Relaxed point defects in MnNSc (P4/nmm)

Each is one defect in a periodic cell, named by the atoms that it adds and removes. Nearby atoms may have rearranged, and its site needn't be the most stable one. Unless it was free, the lattice is the bulk crystal's, which may come from another functional.

One N vacancy (Mn36N35Sc36, net moment 1.6 μB), relaxed in r2SCAN:
107
Lattice="9.533 0 0 0 9.533 0 0 0 14.7806" pbc="T T T"
Mn 2.404 2.404 0.772
Mn 5.561 2.377 0.772
Mn 8.718 2.404 0.772
Mn 2.377 5.561 0.772
Mn 5.561 5.561 0.761
Mn 8.745 5.561 0.772
Mn 2.404 8.718 0.772
Mn 5.561 8.745 0.772
Mn 8.718 8.718 0.772
Mn 0.794 0.794 1.997
Mn 3.949 0.794 2.042
Mn 7.173 0.794 2.042
Mn 0.794 3.949 2.042
Mn 3.991 3.991 2.03
Mn 7.131 3.991 2.03
Mn 3.991 7.131 2.03
Mn 7.131 7.131 2.03
Mn 0.794 7.173 2.042
N 3.954 0.794 4.015
N 7.167 0.794 4.015
N 0.794 3.954 4.015
N 3.969 3.969 4.019
N 7.153 3.969 4.019
N 0.794 7.167 4.015
N 3.969 7.153 4.019
N 7.153 7.153 4.019
Sc 2.441 2.441 4.076
Sc 5.561 2.383 4.085
Sc 8.681 2.441 4.076
Sc 2.383 5.561 4.085
Sc 5.561 5.561 4.088
Sc 8.739 5.561 4.085
Sc 2.441 8.681 4.076
Sc 5.561 8.739 4.085
Sc 8.681 8.681 4.076
N 2.374 2.374 6.243
N 8.748 2.374 6.243
N 2.374 8.748 6.243
N 8.748 8.748 6.243
Sc 3.968 0.794 6.282
Sc 7.154 0.794 6.282
N 5.561 2.384 6.255
Sc 0.794 3.968 6.282
Sc 3.977 3.977 6.294
Sc 7.145 3.977 6.294
N 2.384 5.561 6.255
N 5.561 5.561 6.259
N 8.738 5.561 6.255
Sc 3.977 7.145 6.294
Sc 7.145 7.145 6.294
Sc 0.794 7.154 6.282
N 5.561 8.738 6.255
Sc 0.794 0.794 6.385
N 0.794 0.794 8.517
N 3.971 0.794 8.524
N 7.151 0.794 8.524
Sc 2.391 2.391 8.507
Sc 5.561 2.381 8.492
Sc 8.73 2.391 8.507
N 0.794 3.971 8.524
N 3.971 3.971 8.523
N 7.151 3.971 8.523
Sc 2.381 5.561 8.492
Sc 5.561 5.561 8.498
Sc 8.74 5.561 8.492
N 0.794 7.151 8.524
N 3.971 7.151 8.523
N 7.151 7.151 8.523
Sc 2.391 8.73 8.507
Sc 5.561 8.74 8.492
Sc 8.73 8.73 8.507
Sc 0.794 0.794 10.703
Sc 3.973 0.794 10.693
Sc 7.149 0.794 10.693
Sc 0.794 3.973 10.693
Sc 3.973 3.973 10.693
Sc 7.149 3.973 10.693
Sc 0.794 7.149 10.693
Sc 3.973 7.149 10.693
Sc 7.149 7.149 10.693
N 2.384 2.384 10.764
N 5.561 2.384 10.768
N 8.738 2.384 10.764
N 2.384 5.561 10.768
N 5.561 5.561 10.765
N 8.738 5.561 10.768
N 2.384 8.738 10.764
N 5.561 8.738 10.768
N 8.738 8.738 10.764
Mn 2.387 2.387 12.741
Mn 5.561 2.384 12.743
Mn 8.735 2.387 12.741
Mn 2.384 5.561 12.743
Mn 5.561 5.561 12.74
Mn 8.738 5.561 12.743
Mn 2.387 8.735 12.741
Mn 5.561 8.738 12.743
Mn 8.735 8.735 12.741
Mn 0.794 0.794 14.002
Mn 3.97 0.794 14.005
Mn 7.152 0.794 14.005
Mn 0.794 3.97 14.005
Mn 3.975 3.975 14.002
Mn 7.146 3.975 14.002
Mn 3.975 7.146 14.002
Mn 7.146 7.146 14.002
Mn 0.794 7.152 14.005
